Relaxed crystal structures

K2Ga2As2O7 (P-3m1), relaxed in r2SCAN+rVV10:
{"group": "P-3m1", "cell": {"a": 5.54, "c": 8.281}, "sites": [["K", "2d", "1/3", "2/3", 0.595], ["Ga", "2c", 0, 0, 0.2126], ["As", "2d", "1/3", "2/3", 0.1862], ["O", "6i", 0.1768, 0.3536, 0.3017], ["O", "1a", 0, 0, 0]]}

Cs2Ga2As2O7 (P-3m1), relaxed in r2SCAN+rVV10:
{"group": "P-3m1", "cell": {"a": 5.597, "c": 9.231}, "sites": [["Cs", "2d", "1/3", "2/3", 0.5952], ["Ga", "2c", 0, 0, 0.1904], ["As", "2d", "1/3", "2/3", 0.1703], ["O", "6i", 0.176, 0.352, 0.2713], ["O", "1a", 0, 0, 0]]}

Cs3Ga3As4O12 (P-43m), relaxed in r2SCAN+rVV10:
{"group": "P-43m", "cell": {"a": 7.888}, "sites": [["Cs", "3c", 0, 0.5, 0.5], ["Ga", "3d", 0.5, 0, 0], ["As", "4e", 0.1566, 0.1566, 0.1566], ["O", "12i", 0.142, 0.142, 0.3807]]}

BaGa2As2O7 (R-3), relaxed in r2SCAN+rVV10:
{"group": "R-3", "cell": {"a": 5.35, "c": 24.76}, "sites": [["Ba", "3b", 0, 0, 0.5], ["Ga", "6c", 0, 0, 0.0711], ["As", "6c", 0, 0, 0.2699], ["O", "18f", 0.3531, 0.2621, 0.1008], ["O", "3a", 0, 0, 0]]}

Na2Ga2As2O7 (P-3), relaxed in r2SCAN+rVV10:
{"group": "P-3", "cell": {"a": 5.33, "c": 7.794}, "sites": [["Na", "2d", "1/3", "2/3", 0.5698], ["Ga", "2c", 0, 0, 0.2268], ["As", "2d", "1/3", "2/3", 0.1876], ["O", "6g", 0.0844, 0.3592, 0.3114], ["O", "1a", 0, 0, 0]]}

Rb2Ga2As2O7 (P-3m1), relaxed in r2SCAN+rVV10:
{"group": "P-3m1", "cell": {"a": 5.566, "c": 8.655}, "sites": [["Rb", "2d", "1/3", "2/3", 0.5932], ["Ga", "2c", 0, 0, 0.2032], ["As", "2d", "1/3", "2/3", 0.1799], ["O", "6i", 0.1764, 0.3528, 0.2891], ["O", "1a", 0, 0, 0]]}

K2Ga2As2O7 (Imm2), relaxed in r2SCAN+rVV10:
{"group": "Imm2", "cell": {"a": 5.477, "b": 9.381, "c": 8.959}, "sites": [["K", "2a", 0, 0, 0.611], ["K", "2b", 0, 0.5, 0.7907], ["Ga", "4d", 0, 0.1704, 0.0088], ["As", "4d", 0, 0.2842, 0.344], ["O", "2a", 0, 0, 0.9137], ["O", "4d", 0, 0.1465, 0.2115], ["O", "8e", 0.2595, 0.2863, 0.9552]]}

K2Ga2As2O7 (R-3m), relaxed in r2SCAN+rVV10:
{"group": "R-3m", "cell": {"a": 5.501, "c": 25.72}, "sites": [["K", "6c", 0, 0, 0.1968], ["Ga", "6c", 0, 0, 0.0681], ["As", "6c", 0, 0, 0.3992], ["O", "18h", 0.1729, 0.3458, 0.1011], ["O", "3a", 0, 0, 0]]}

K2Ga2As2O7 (P-31c), relaxed in r2SCAN+rVV10:
{"group": "P-31c", "cell": {"a": 5.202, "c": 18.064}, "sites": [["K", "2b", 0, 0, 0], ["K", "2d", "2/3", "1/3", 0.25], ["Ga", "4f", "1/3", "2/3", 0.1505], ["As", "4f", "2/3", "1/3", 0.0713], ["O", "12i", 0.3795, 0.356, 0.1168], ["O", "2c", "1/3", "2/3", 0.25]]}
